Relaxed structures: Pnma SnS(100) on R-3m RbTbSe2(10-11)

8 cells of SnS(100) on 4 of RbTbSe2(10-11), with [001] along [1-210]; the film is strained by +0.9% and −4.8% in the plane and +1.7% along its normal. The learned potential PET-MAD placed the film on the substrate, for up to three pairs of terminations. DFT then relaxed up to 6 Å on each side of the interface, with the rest of the substrate held and the rest of the film rigid, and the same atoms of each slab alone.

The interface (20 Rb, 64 S, 40 Se, 64 Sn and 20 Tb atoms), relaxed in r2SCAN+rVV10:
208
Lattice="-8.4301 0 0 4.2151 -15.9861 0 0 0 53.76" pbc="T T F"
Rb -0.028 -10.466 6.529
Rb -2.135 -2.473 6.529
Se -2.079 -8.066 7.508
Se 2.084 -8.127 7.541
Se -4.186 -0.073 7.508
Se -0.023 -0.134 7.541
Tb -2.122 -14.729 8.682
Tb 2.123 -14.679 8.723
Tb -4.229 -6.736 8.682
Tb 0.016 -6.686 8.723
Se -0.017 -12.79 9.421
Se -2.124 -4.797 9.421
Se -4.2 -12.852 9.479
Se -6.308 -4.859 9.479
Rb -2.161 -10.268 10.168
Rb 2.162 -10.287 10.188
Rb -4.269 -2.275 10.168
Rb 0.055 -2.294 10.188
Se -2.096 -15.703 11.266
Se 2.097 -15.71 11.275
Se -4.204 -7.71 11.266
Se -0.01 -7.716 11.275
Tb -4.212 -13.912 12.141
Tb -0.001 -13.892 12.131
Tb -6.32 -5.92 12.141
Tb -2.108 -5.899 12.131
Se -2.108 -12.203 13.094
Se 2.107 -12.203 13.094
Se -4.215 -4.21 13.094
Se 0 -4.21 13.094
Rb -4.215 -9.66 13.934
Rb 0 -9.66 13.934
Rb -6.323 -1.667 13.934
Rb -2.107 -1.667 13.934
Se -4.215 -15.111 14.773
Se 0 -15.111 14.773
Se -6.323 -7.117 14.773
Se -2.107 -7.117 14.773
Tb -2.108 -13.379 15.738
Tb 2.107 -13.379 15.738
Tb -4.215 -5.386 15.738
Tb 0 -5.386 15.738
Se -4.215 -11.647 16.702
Se 0 -11.647 16.702
Se -6.323 -3.654 16.702
Se -2.107 -3.654 16.702
Rb -2.107 -9.104 17.542
Rb 2.107 -9.104 17.542
Rb -4.215 -1.111 17.542
Rb 0 -1.111 17.542
Se -2.107 -14.555 18.381
Se 2.107 -14.555 18.381
Se -4.215 -6.562 18.381
Se 0 -6.562 18.381
Tb -4.218 -12.846 19.338
Tb -0.007 -12.846 19.32
Tb -6.313 -4.854 19.337
Tb -2.099 -4.86 19.331
Se 2.094 -11.054 20.227
Se -2.11 -11.045 20.245
Se -4.197 -3.051 20.225
Se 0.012 -3.069 20.225
Rb -2.043 -0.531 21.249
Rb -4.264 -8.513 21.274
Rb 0.074 -8.514 21.324
Rb -6.39 -0.509 21.288
Se -0.01 -13.977 21.98
Se -4.252 -13.946 21.997
Se -6.292 -5.953 22.002
Se -2.068 -5.984 22.004
Tb -2.141 -12.141 22.786
Tb 2.085 -12.101 22.786
Tb -4.189 -4.125 22.772
Tb 0.069 -4.099 22.795
Se -2.058 -2.709 23.913
Se -6.251 -2.646 23.913
Se -4.247 -10.704 23.963
Se -0.042 -10.729 23.979
Rb -2.235 -8.196 24.613
Rb -4.007 -0.121 24.581
Sn -5.579 -10.372 27.052
Sn 2.89 -14.357 27.198
Sn -1.308 -10.431 27.201
Sn -5.602 -6.348 27.167
Sn -1.46 -2.333 27.228
Sn -1.439 -14.319 27.307
Sn -1.326 -6.242 27.321
Sn -5.682 -2.397 27.279
S -3.869 -8.348 27.505
S 0.386 -8.337 27.521
S -3.821 -12.378 27.566
S 0.38 -12.38 27.602
S -3.826 -4.348 27.555
S 0.387 -4.293 27.582
S -8.035 -0.345 27.577
S -3.878 -0.357 27.686
S 2.508 -10.355 29.739
S -5.947 -6.346 29.729
S -1.753 -14.331 29.828
S 2.497 -14.34 29.75
S -1.726 -10.352 29.804
S -1.733 -6.355 29.821
S -5.949 -2.362 29.905
S -1.728 -2.359 29.88
Sn -3.484 -8.384 30.105
Sn 0.774 -8.377 30.106
Sn -3.499 -12.315 30.161
Sn 0.781 -12.319 30.171
Sn -3.487 -4.34 30.153
Sn 0.756 -4.344 30.191
Sn -7.704 -0.363 30.171
Sn -3.434 -0.359 30.24
Sn -4.35 -14.333 32.889
Sn -0.135 -14.333 32.889
Sn -4.35 -10.337 32.889
Sn -0.135 -10.337 32.889
Sn -4.35 -6.34 32.889
Sn -0.135 -6.34 32.889
Sn -4.35 -2.344 32.889
Sn -0.135 -2.344 32.889
S -1.851 -12.347 33.253
S 2.364 -12.347 33.253
S -6.066 -8.351 33.253
S -1.851 -8.351 33.253
S -6.066 -4.354 33.253
S -1.851 -4.354 33.253
S -6.066 -0.358 33.253
S -1.851 -0.358 33.253
S -3.959 -14.348 35.489
S 0.256 -14.348 35.489
S -3.959 -10.352 35.489
S 0.256 -10.352 35.489
S -3.959 -6.355 35.489
S 0.256 -6.355 35.489
S -3.959 -2.359 35.489
S 0.256 -2.359 35.489
Sn -2.242 -12.343 35.853
Sn 1.973 -12.343 35.853
Sn -2.242 -8.347 35.853
Sn 1.973 -8.347 35.853
Sn -6.457 -4.35 35.853
Sn -2.242 -4.35 35.853
Sn -6.457 -0.354 35.853
Sn -2.242 -0.354 35.853
Sn -1.308 -14.333 38.57
Sn 2.907 -14.333 38.57
Sn -5.524 -10.337 38.57
Sn -1.308 -10.337 38.57
Sn -5.524 -6.34 38.57
Sn -1.308 -6.34 38.57
Sn -5.524 -2.344 38.57
Sn -1.308 -2.344 38.57
S -3.808 -12.323 38.933
S 0.407 -12.323 38.933
S -3.808 -8.327 38.933
S 0.407 -8.327 38.933
S -3.808 -4.33 38.933
S 0.407 -4.33 38.933
S -8.023 -0.334 38.933
S -3.808 -0.334 38.933
S -1.7 -14.326 41.168
S 2.515 -14.326 41.168
S -1.7 -10.329 41.168
S 2.515 -10.329 41.168
S -5.915 -6.333 41.168
S -1.7 -6.333 41.168
S -5.915 -2.336 41.168
S -1.7 -2.336 41.168
Sn -3.415 -12.338 41.533
Sn 0.8 -12.338 41.533
Sn -3.415 -8.342 41.533
Sn 0.8 -8.342 41.533
Sn -3.415 -4.345 41.533
Sn 0.8 -4.345 41.533
Sn -7.63 -0.349 41.533
Sn -3.415 -0.349 41.533
Sn -4.232 -14.323 44.298
Sn -0.017 -14.323 44.298
Sn -4.232 -10.327 44.298
Sn -0.017 -10.327 44.298
Sn -4.232 -6.331 44.298
Sn -0.017 -6.331 44.298
Sn -4.232 -2.334 44.298
Sn -0.017 -2.334 44.298
S -1.756 -12.329 44.648
S 2.459 -12.329 44.648
S -5.972 -8.333 44.648
S -1.756 -8.333 44.648
S -5.971 -4.337 44.648
S -1.756 -4.337 44.648
S -5.972 -0.34 44.648
S -1.756 -0.34 44.648
S -3.858 -14.325 46.858
S 0.357 -14.325 46.858
S -3.858 -10.328 46.858
S 0.357 -10.328 46.858
S -3.858 -6.332 46.858
S 0.358 -6.332 46.858
S -3.858 -2.335 46.858
S 0.357 -2.335 46.858
Sn -2.095 -12.327 47.22
Sn 2.12 -12.327 47.22
Sn -2.095 -8.331 47.22
Sn 2.12 -8.331 47.22
Sn -6.31 -4.334 47.22
Sn -2.095 -4.334 47.22
Sn -6.31 -0.338 47.22
Sn -2.095 -0.338 47.22

The strained slab of Pnma SnS(100) alone (64 S and 64 Sn atoms), relaxed in r2SCAN+rVV10:
128
Lattice="-8.4301 0 0 4.2151 -15.9861 0 0 0 33.6" pbc="T T F"
Sn -1.384 -14.354 6.796
Sn 2.83 -14.354 6.796
Sn -5.599 -10.357 6.795
Sn -1.384 -10.358 6.794
Sn -5.6 -6.361 6.795
Sn -1.384 -6.361 6.795
Sn -5.6 -2.365 6.796
Sn -1.385 -2.364 6.796
S -3.852 -12.356 7.174
S 0.363 -12.356 7.174
S -3.852 -8.359 7.174
S 0.362 -8.36 7.174
S -3.853 -4.363 7.175
S 0.363 -4.363 7.175
S -8.068 -0.366 7.175
S -3.853 -0.367 7.175
S -1.738 -14.353 9.361
S 2.477 -14.353 9.361
S -1.738 -10.357 9.359
S 2.477 -10.357 9.36
S -5.953 -6.361 9.361
S -1.738 -6.36 9.36
S -5.953 -2.364 9.361
S -1.738 -2.364 9.361
Sn -3.476 -12.354 9.741
Sn 0.739 -12.354 9.741
Sn -3.476 -8.358 9.741
Sn 0.739 -8.358 9.741
Sn -3.476 -4.361 9.741
Sn 0.739 -4.361 9.741
Sn -7.691 -0.365 9.742
Sn -3.476 -0.364 9.742
Sn -4.305 -14.345 12.48
Sn -0.09 -14.345 12.48
Sn -4.305 -10.348 12.48
Sn -0.09 -10.348 12.48
Sn -4.305 -6.352 12.48
Sn -0.09 -6.352 12.48
Sn -4.305 -2.356 12.48
Sn -0.09 -2.356 12.48
S -1.806 -12.359 12.843
S 2.409 -12.359 12.843
S -6.021 -8.363 12.843
S -1.806 -8.363 12.843
S -6.021 -4.366 12.843
S -1.806 -4.366 12.843
S -6.021 -0.37 12.843
S -1.806 -0.37 12.843
S -3.914 -14.36 15.08
S 0.301 -14.36 15.08
S -3.914 -10.364 15.08
S 0.301 -10.364 15.08
S -3.914 -6.367 15.08
S 0.301 -6.367 15.08
S -3.914 -2.371 15.08
S 0.301 -2.371 15.08
Sn -2.197 -12.355 15.444
Sn 2.018 -12.355 15.444
Sn -2.197 -8.358 15.444
Sn 2.018 -8.358 15.444
Sn -6.412 -4.362 15.444
Sn -2.197 -4.362 15.444
Sn -6.412 -0.365 15.444
Sn -2.197 -0.365 15.444
Sn -1.263 -14.345 18.161
Sn 2.952 -14.345 18.161
Sn -5.478 -10.348 18.161
Sn -1.263 -10.348 18.161
Sn -5.478 -6.352 18.161
Sn -1.263 -6.352 18.161
Sn -5.478 -2.356 18.161
Sn -1.263 -2.356 18.161
S -3.762 -12.335 18.523
S 0.453 -12.335 18.523
S -3.762 -8.339 18.523
S 0.452 -8.339 18.523
S -3.762 -4.342 18.523
S 0.452 -4.342 18.523
S -7.978 -0.346 18.523
S -3.762 -0.346 18.523
S -1.655 -14.338 20.759
S 2.56 -14.338 20.759
S -1.655 -10.341 20.759
S 2.56 -10.341 20.759
S -5.87 -6.345 20.759
S -1.655 -6.345 20.759
S -5.87 -2.348 20.759
S -1.655 -2.348 20.759
Sn -3.37 -12.35 21.123
Sn 0.846 -12.35 21.123
Sn -3.37 -8.354 21.123
Sn 0.845 -8.354 21.123
Sn -3.37 -4.357 21.123
Sn 0.846 -4.357 21.123
Sn -7.585 -0.361 21.123
Sn -3.37 -0.361 21.123
Sn -4.187 -14.335 23.889
Sn 0.029 -14.335 23.889
Sn -4.187 -10.339 23.889
Sn 0.028 -10.339 23.889
Sn -4.187 -6.342 23.889
Sn 0.029 -6.342 23.889
Sn -4.187 -2.346 23.889
Sn 0.029 -2.346 23.889
S -1.711 -12.341 24.239
S 2.504 -12.341 24.239
S -5.926 -8.345 24.239
S -1.711 -8.345 24.239
S -5.926 -4.348 24.239
S -1.711 -4.348 24.239
S -5.926 -0.352 24.239
S -1.711 -0.352 24.239
S -3.812 -14.336 26.448
S 0.403 -14.336 26.448
S -3.812 -10.34 26.448
S 0.403 -10.34 26.448
S -3.812 -6.343 26.448
S 0.403 -6.343 26.448
S -3.812 -2.347 26.448
S 0.403 -2.347 26.448
Sn -2.05 -12.339 26.81
Sn 2.166 -12.339 26.81
Sn -2.049 -8.343 26.81
Sn 2.166 -8.343 26.81
Sn -6.265 -4.346 26.81
Sn -2.049 -4.346 26.81
Sn -6.265 -0.35 26.81
Sn -2.05 -0.35 26.81
